Relaxed structures from a DFT study of the coincidence interface of tetragonal MoSi2(110) with N-terminated wurtzite AlN(000-1)

They can include metastable forms and reference structures, such as a clean host or a free molecule. Learned potentials proposed many of the starting structures, and made any amorphous part.

A slab (Al36Mo24N36Si48, net moment 6.1 μB), relaxed in r2SCAN with the first 30 atoms held:
144
Lattice="9.0347 0 0 4.4959 7.8367 0 0 0 35.2168" pbc="T T F"
N 1.297 1.208 14.093
N 8.835 3.813 14.142
N 7.308 6.45 14.142
N 4.283 1.217 14.206
N 7.328 1.227 14.215
N 2.79 3.794 14.206
N 5.797 3.814 14.228
N 4.315 6.43 14.215
N 10.303 6.424 14.257
Al 2.759 0.338 14.807
Al 10.305 2.909 14.807
Al 5.812 0.357 14.916
Al 8.859 0.355 14.854
Al 4.298 2.946 14.925
Al 7.339 2.992 14.878
Al 8.757 5.529 14.876
Al 11.841 5.548 14.916
Al 5.852 5.561 14.878
Si 12.153 7.496 17.321
Mo 0.935 0.998 17.384
Si 7.701 2.292 17.396
Si 9.954 3.619 17.376
Mo 7.681 4.905 17.419
Si 5.424 6.224 17.396
Si 9.95 6.22 17.387
Si 7.696 7.518 17.376
Mo 5.436 1.002 17.53
Si 3.21 2.316 17.49
Si 5.388 3.578 17.479
Mo 3.178 4.9 17.53
N 5.816 0.335 6.619
N 10.326 2.95 6.624
N 5.799 5.561 6.622
N 2.805 0.336 6.873
N 8.824 0.335 6.874
N 4.302 2.947 6.867
N 7.312 2.947 6.869
N 8.814 5.562 6.871
N 11.823 5.562 6.868
Al 4.384 1.167 7.222
Al 7.247 1.166 7.226
Al 1.296 1.29 7.214
Al 2.727 3.782 7.218
Al 8.889 3.78 7.215
Al 5.807 3.903 7.22
Al 4.365 6.39 7.225
Al 7.234 6.39 7.218
Al 10.319 6.517 7.227
N 1.295 1.203 9.157
N 4.315 1.212 9.161
N 7.318 1.209 9.166
N 2.804 3.828 9.159
N 5.808 3.818 9.16
N 8.814 3.823 9.157
N 4.291 6.43 9.165
N 7.309 6.431 9.159
N 10.324 6.434 9.167
Al 2.81 0.337 9.74
Al 10.329 2.953 9.734
Al 5.816 0.335 9.777
Al 8.821 0.332 9.753
Al 7.311 2.949 9.76
Al 4.305 2.95 9.762
Al 5.8 5.558 9.757
Al 8.818 5.564 9.756
Al 11.824 5.563 9.778
N 2.813 0.338 11.645
N 10.331 2.955 11.64
N 5.815 0.333 11.7
N 8.815 0.329 11.665
N 4.304 2.95 11.678
N 7.307 2.949 11.676
N 5.798 5.555 11.673
N 8.821 5.565 11.665
N 11.821 5.563 11.701
Al 1.297 1.208 12.206
Al 8.824 3.822 12.25
Al 4.305 1.211 12.288
Al 7.322 1.213 12.3
Al 2.796 3.816 12.287
Al 5.804 3.818 12.297
Al 4.299 6.431 12.3
Al 7.31 6.436 12.25
Al 10.313 6.429 12.329
Si 8.85 0.35 19.599
Si 8.802 5.555 19.621
Si 4.322 0.342 19.658
Si 2.035 1.635 19.653
Si 6.562 1.639 19.658
Mo 4.304 2.949 19.733
Mo 8.826 2.951 19.662
Si 6.573 4.264 19.655
Si 11.086 4.263 19.658
Si 4.291 5.56 19.658
Mo 6.555 6.871 19.662
Mo 11.076 6.872 19.686
Mo 0.923 0.991 21.93
Mo 5.443 0.992 21.946
Si 3.185 2.302 21.935
Si 7.71 2.304 21.919
Si 5.429 3.601 21.939
Si 9.94 3.6 21.922
Mo 3.173 4.912 21.946
Mo 7.692 4.912 21.933
Si 5.439 6.226 21.919
Si 9.957 6.224 21.916
Si 7.672 7.515 21.922
Si 12.19 7.517 21.914
Si 4.322 0.343 24.19
Si 8.839 0.344 24.185
Si 2.043 1.64 24.187
Si 6.563 1.641 24.189
Mo 4.307 2.952 24.199
Mo 8.825 2.952 24.194
Si 6.572 4.263 24.188
Si 11.087 4.263 24.19
Si 4.293 5.561 24.189
Si 8.811 5.56 24.185
Mo 6.555 6.87 24.194
Mo 11.073 6.87 24.194
Mo 0.925 0.992 26.439
Mo 5.442 0.993 26.44
Mo 3.173 4.911 26.44
Mo 7.691 4.911 26.439
Si 3.196 2.308 26.474
Si 7.714 2.308 26.473
Si 5.419 3.596 26.474
Si 9.936 3.595 26.473
Si 5.444 6.227 26.473
Si 9.962 6.227 26.472
Si 7.667 7.514 26.473
Si 12.184 7.514 26.472
Mo 4.308 2.952 28.633
Mo 8.825 2.952 28.632
Mo 6.555 6.87 28.632
Mo 11.073 6.87 28.632
Si 4.345 0.357 28.706
Si 8.862 0.357 28.704
Si 2.022 1.628 28.705
Si 6.54 1.628 28.707
Si 6.593 4.276 28.705
Si 11.111 4.276 28.707
Si 4.27 5.546 28.707
Si 8.788 5.547 28.705

A periodic cell (Al72Mo27N72Si54), relaxed in r2SCAN with the first 30 atoms held:
225
Lattice="9.0347 0 -0.0002 4.4959 7.8367 0 1.1519 0.6489 36.3065" pbc="T T T"
Mo 8.818 0.349 1.242
Si 8.802 2.968 1.233
Si 8.798 5.569 1.245
Si 11.001 6.846 1.179
Si 6.545 6.868 1.236
Si 6.549 1.642 1.255
Si 2.058 1.666 1.348
Si 4.237 2.927 1.337
Mo 6.529 4.255 1.277
Si 4.273 5.574 1.253
Mo 4.284 0.352 1.39
Mo 11.061 4.25 1.386
N 10.331 1.208 34.258
N 8.831 3.817 34.305
N 7.305 6.454 34.309
N 4.279 1.219 34.375
N 7.325 1.229 34.383
N 5.794 3.818 34.394
N 11.823 3.797 34.368
N 10.299 6.429 34.422
N 13.348 6.432 34.377
Al 10.303 2.911 34.966
Al 7.336 2.996 35.043
Al 8.754 5.531 35.041
Al 5.848 5.564 35.043
Al 7.252 8.177 34.979
Al 13.353 8.193 35.019
Al 4.295 2.95 35.09
Al 11.838 5.551 35.077
Al 10.305 8.196 35.085
Si 0.883 0.985 3.514
Si 5.41 0.988 3.518
Mo 7.672 2.302 3.522
Si 5.421 3.614 3.517
Si 9.932 3.614 3.514
Si 3.138 4.911 3.513
Si 7.651 4.906 3.479
Mo 5.404 6.22 3.521
Mo 9.924 6.223 3.548
Si 7.667 7.527 3.518
Si 12.193 7.536 3.458
Mo 3.151 2.299 3.59
Mo 4.29 0.343 5.813
Mo 8.805 0.341 5.787
Si 2.035 1.652 5.792
Si 6.557 1.653 5.779
Si 8.782 2.947 5.777
Si 4.277 2.95 5.797
Mo 6.54 4.262 5.793
Mo 11.055 4.261 5.803
Si 4.291 5.578 5.773
Si 8.804 5.575 5.773
Si 6.521 6.865 5.783
Si 11.036 6.867 5.77
Si 0.888 0.988 8.043
Si 9.932 3.612 8.025
Si 3.142 4.911 8.024
Si 12.183 7.533 8.042
Si 5.402 0.986 8.063
Mo 3.156 2.309 8.067
Mo 7.67 2.294 8.051
Si 5.428 3.616 8.054
Si 7.649 4.907 8.051
Mo 5.405 6.228 8.05
Mo 9.92 6.213 8.062
Si 7.675 7.535 8.065
Mo 4.289 0.343 10.348
Mo 8.806 0.344 10.307
Si 2.044 1.646 10.303
Si 6.551 1.645 10.345
Si 4.303 2.928 10.328
Si 8.776 2.949 10.285
Mo 6.539 4.261 10.3
Mo 11.055 4.259 10.299
Si 4.298 5.572 10.281
Si 8.774 5.594 10.325
Si 6.523 6.878 10.337
Si 11.03 6.876 10.302
Si 9.846 3.739 12.407
Si 3.225 4.786 12.402
Si 0.934 0.989 12.522
Mo 7.708 2.344 12.534
Mo 5.368 6.18 12.52
Si 12.136 7.536 12.521
Mo 3.193 2.264 12.596
Si 5.468 3.582 12.65
Si 7.609 4.941 12.642
Mo 9.882 6.253 12.589
Si 7.676 7.463 12.738
Si 5.405 1.056 12.775
Mo 10.297 2.781 14.577
Mo 11.838 5.746 14.581
Mo 8.812 0.336 14.691
Si 2.323 0.466 14.831
Si 3.755 3.414 14.843
Si 9.394 5.128 14.876
Si 5.282 5.857 14.927
Si 10.763 8.04 14.861
Si 7.827 2.632 14.954
N 2.816 0.334 16.575
N 5.791 0.345 16.612
N 4.274 2.981 16.552
N 7.307 2.951 16.63
N 8.836 5.535 16.58
N 5.807 5.561 16.601
N 8.834 0.336 16.843
N 10.337 2.93 16.784
N 11.82 5.574 16.792
Al 4.293 1.239 17.205
Al 5.79 3.818 17.225
Al 7.337 6.423 17.209
Al 1.303 1.21 17.341
Al 7.319 1.195 17.32
Al 2.766 3.842 17.332
Al 8.842 3.806 17.317
Al 10.318 6.435 17.297
Al 4.274 6.439 17.354
N 4.302 1.222 19.111
N 5.802 3.822 19.118
N 7.309 6.432 19.109
N 1.31 1.202 19.222
N 7.299 1.218 19.195
N 2.799 3.823 19.214
N 8.804 3.828 19.191
N 4.303 6.425 19.228
N 10.297 6.448 19.184
Al 10.325 2.949 19.829
Al 4.303 2.951 19.811
Al 7.298 2.957 19.823
Al 5.811 5.558 19.81
Al 8.801 5.569 19.822
Al 11.815 5.568 19.828
Al 7.311 8.169 19.807
Al 10.289 8.185 19.82
Al 13.32 8.176 19.826
N 4.304 2.948 21.697
N 7.304 2.954 21.703
N 10.318 2.952 21.713
N 5.807 5.559 21.696
N 8.804 5.565 21.703
N 11.814 5.566 21.712
N 7.305 8.169 21.695
N 10.299 8.179 21.702
N 13.315 8.178 21.711
Al 1.296 1.208 22.343
Al 7.313 1.212 22.348
Al 2.792 3.823 22.345
Al 4.292 6.434 22.341
Al 10.31 6.438 22.35
Al 4.304 1.212 22.355
Al 5.803 3.823 22.355
Al 8.812 3.824 22.351
Al 7.303 6.435 22.356
N 1.296 1.21 24.231
N 4.304 1.212 24.236
N 7.315 1.212 24.232
N 2.794 3.823 24.231
N 5.803 3.824 24.235
N 8.814 3.824 24.235
N 4.293 6.434 24.228
N 7.302 6.436 24.237
N 10.312 6.437 24.233
Al 4.298 2.952 24.881
Al 7.309 2.951 24.88
Al 10.323 2.951 24.875
Al 5.796 5.564 24.881
Al 8.809 5.564 24.882
Al 11.821 5.564 24.874
Al 7.296 8.176 24.882
Al 10.307 8.176 24.88
Al 13.319 8.175 24.874
N 4.298 2.951 26.763
N 7.308 2.95 26.763
N 10.321 2.952 26.762
N 5.795 5.563 26.763
N 8.809 5.564 26.765
N 11.819 5.564 26.759
N 7.296 8.175 26.765
N 10.306 8.175 26.762
N 13.316 8.174 26.761
Al 1.291 1.21 27.403
Al 4.307 1.211 27.409
Al 7.314 1.21 27.41
Al 2.793 3.826 27.407
Al 5.802 3.823 27.41
Al 8.813 3.823 27.406
Al 4.288 6.433 27.409
Al 7.301 6.433 27.408
Al 10.315 6.436 27.412
N 4.312 1.212 29.293
N 7.312 1.21 29.295
N 10.325 1.209 29.286
N 5.803 3.823 29.293
N 8.811 3.824 29.29
N 11.831 3.828 29.291
N 7.301 6.431 29.29
N 10.318 6.438 29.297
N 13.323 6.431 29.294
Al 4.299 2.952 29.943
Al 7.306 2.95 29.94
Al 10.324 2.955 29.919
Al 5.795 5.561 29.94
Al 8.813 5.566 29.936
Al 7.3 8.176 29.919
Al 13.312 8.172 29.932
Al 11.819 5.565 29.957
Al 10.308 8.174 29.958
N 4.299 2.951 31.829
N 7.302 2.95 31.827
N 10.326 2.957 31.793
N 5.793 5.557 31.826
N 8.816 5.568 31.817
N 7.304 8.176 31.793
N 13.306 8.168 31.813
N 11.816 5.565 31.85
N 10.306 8.172 31.852
Al 10.327 1.209 32.397
Al 8.819 3.823 32.436
Al 7.304 6.439 32.439
Al 4.298 1.213 32.481
Al 7.317 1.214 32.491
Al 5.798 3.82 32.488
Al 11.826 3.816 32.476
Al 10.308 6.433 32.517
Al 13.329 6.434 32.487

A slab (Al72Mo24N72Si48, net moment 6.4 μB), relaxed in r2SCAN with the first 30 atoms held:
216
Lattice="9.0347 0 0 4.4959 7.8367 0 0 0 45.3028" pbc="T T F"
N 1.297 1.208 24.179
N 8.835 3.813 24.228
N 7.308 6.45 24.228
N 4.283 1.217 24.292
N 7.328 1.227 24.301
N 2.79 3.794 24.292
N 5.797 3.814 24.314
N 4.315 6.43 24.301
N 10.303 6.424 24.343
Al 2.759 0.338 24.893
Al 8.859 0.355 24.94
Al 10.305 2.909 24.893
Al 5.812 0.357 25.002
Al 4.298 2.946 25.011
Al 7.339 2.992 24.964
Al 8.757 5.529 24.962
Al 11.841 5.548 25.002
Al 5.852 5.561 24.964
Si 12.153 7.496 27.407
Mo 0.935 0.998 27.47
Si 7.701 2.292 27.482
Si 9.954 3.619 27.462
Mo 7.681 4.905 27.505
Si 5.424 6.224 27.482
Si 9.95 6.22 27.473
Si 7.696 7.518 27.462
Mo 5.436 1.002 27.616
Si 3.21 2.316 27.576
Si 5.388 3.578 27.565
Mo 3.178 4.9 27.616
N 5.815 0.336 6.624
N 10.325 2.948 6.624
N 5.8 5.561 6.625
N 2.803 0.336 6.848
N 8.826 0.336 6.848
N 4.302 2.948 6.848
N 7.313 2.948 6.848
N 8.812 5.56 6.848
N 11.823 5.56 6.848
Al 4.374 1.17 7.215
Al 7.255 1.17 7.215
Al 1.297 1.283 7.216
Al 2.73 3.783 7.216
Al 8.884 3.782 7.215
Al 5.807 3.895 7.215
Al 4.359 6.395 7.215
Al 7.241 6.395 7.216
Al 10.317 6.508 7.215
N 1.298 1.207 9.145
N 4.307 1.209 9.144
N 7.323 1.209 9.145
N 2.798 3.822 9.145
N 5.808 3.819 9.145
N 8.818 3.822 9.145
N 4.293 6.434 9.145
N 7.308 6.434 9.145
N 10.318 6.431 9.144
Al 2.804 0.337 9.756
Al 5.815 0.336 9.753
Al 8.827 0.337 9.755
Al 4.302 2.949 9.755
Al 7.314 2.949 9.756
Al 10.326 2.949 9.755
Al 5.801 5.561 9.754
Al 8.813 5.561 9.755
Al 11.824 5.561 9.756
N 2.803 0.336 11.658
N 5.814 0.336 11.655
N 8.826 0.336 11.658
N 4.302 2.948 11.657
N 7.313 2.948 11.658
N 10.325 2.948 11.657
N 5.8 5.56 11.656
N 8.812 5.56 11.658
N 11.823 5.56 11.657
Al 1.297 1.208 12.281
Al 4.308 1.208 12.28
Al 7.32 1.208 12.279
Al 2.796 3.82 12.28
Al 5.807 3.82 12.279
Al 8.818 3.82 12.28
Al 4.294 6.432 12.279
Al 7.306 6.432 12.28
Al 10.317 6.432 12.279
N 1.297 1.208 14.182
N 4.309 1.208 14.18
N 7.321 1.208 14.179
N 2.796 3.82 14.18
N 5.808 3.821 14.179
N 8.82 3.821 14.181
N 4.295 6.433 14.179
N 7.306 6.433 14.181
N 10.318 6.433 14.179
Al 2.804 0.336 14.804
Al 5.816 0.336 14.803
Al 8.826 0.336 14.804
Al 4.303 2.949 14.803
Al 7.314 2.948 14.803
Al 10.326 2.949 14.805
Al 5.801 5.561 14.804
Al 8.813 5.561 14.804
Al 11.824 5.561 14.803
N 2.804 0.336 16.705
N 5.815 0.335 16.702
N 8.824 0.335 16.705
N 4.302 2.948 16.702
N 7.312 2.947 16.703
N 10.325 2.949 16.706
N 5.799 5.56 16.703
N 8.813 5.561 16.704
N 11.823 5.561 16.702
Al 1.295 1.207 17.324
Al 4.312 1.208 17.327
Al 7.317 1.207 17.329
Al 2.797 3.823 17.327
Al 5.806 3.82 17.328
Al 8.817 3.821 17.326
Al 4.292 6.43 17.329
Al 7.305 6.43 17.326
Al 10.319 6.433 17.33
N 1.295 1.207 19.224
N 4.316 1.21 19.227
N 7.316 1.208 19.23
N 2.801 3.826 19.227
N 5.807 3.82 19.226
N 8.816 3.822 19.225
N 4.292 6.429 19.23
N 7.305 6.429 19.225
N 10.322 6.435 19.231
Al 2.809 0.336 19.833
Al 8.82 0.333 19.846
Al 10.328 2.953 19.833
Al 8.817 5.563 19.849
Al 5.816 0.335 19.869
Al 4.304 2.949 19.855
Al 7.31 2.948 19.852
Al 5.799 5.558 19.852
Al 11.823 5.562 19.869
N 2.812 0.338 21.723
N 8.814 0.329 21.743
N 10.33 2.955 21.723
N 8.82 5.565 21.745
N 5.814 0.332 21.779
N 4.303 2.949 21.757
N 7.306 2.948 21.755
N 5.797 5.554 21.755
N 11.82 5.562 21.779
Al 1.296 1.207 22.304
Al 8.823 3.821 22.346
Al 7.309 6.436 22.346
Al 4.304 1.211 22.385
Al 7.321 1.212 22.396
Al 2.795 3.815 22.385
Al 5.803 3.818 22.393
Al 4.298 6.431 22.396
Al 10.312 6.429 22.424
Si 4.322 0.341 29.744
Si 8.85 0.35 29.686
Si 2.035 1.635 29.74
Si 6.562 1.639 29.744
Mo 8.826 2.951 29.749
Si 6.573 4.264 29.743
Si 11.086 4.263 29.744
Si 4.291 5.56 29.744
Si 8.803 5.555 29.707
Mo 6.556 6.871 29.749
Mo 4.304 2.949 29.819
Mo 11.077 6.872 29.774
Mo 0.923 0.991 32.017
Mo 5.444 0.992 32.034
Si 3.186 2.302 32.022
Si 7.711 2.304 32.006
Si 5.429 3.601 32.026
Si 9.94 3.6 32.009
Mo 3.174 4.911 32.034
Mo 7.693 4.912 32.02
Si 5.44 6.225 32.006
Si 9.958 6.224 32.002
Si 7.673 7.514 32.009
Si 12.191 7.517 32
Si 4.324 0.343 34.277
Si 8.84 0.343 34.272
Si 2.044 1.639 34.273
Si 6.565 1.64 34.275
Mo 4.309 2.951 34.286
Mo 8.827 2.951 34.281
Si 6.574 4.263 34.275
Si 11.089 4.262 34.277
Si 4.294 5.56 34.275
Si 8.813 5.56 34.272
Mo 6.557 6.87 34.281
Mo 11.075 6.87 34.281
Mo 0.927 0.991 36.526
Mo 5.444 0.992 36.527
Mo 3.175 4.91 36.527
Mo 7.693 4.91 36.526
Si 3.198 2.307 36.561
Si 7.716 2.307 36.559
Si 5.421 3.595 36.561
Si 9.938 3.594 36.559
Si 5.446 6.226 36.559
Si 9.964 6.226 36.559
Si 7.669 7.513 36.559
Si 12.186 7.512 36.559
Mo 4.31 2.951 38.72
Mo 8.827 2.951 38.719
Mo 6.557 6.869 38.719
Mo 11.075 6.869 38.719
Si 4.347 0.356 38.793
Si 8.864 0.356 38.791
Si 2.024 1.627 38.792
Si 6.541 1.627 38.794
Si 6.595 4.275 38.792
Si 11.113 4.275 38.793
Si 4.272 5.545 38.794
Si 8.79 5.545 38.791
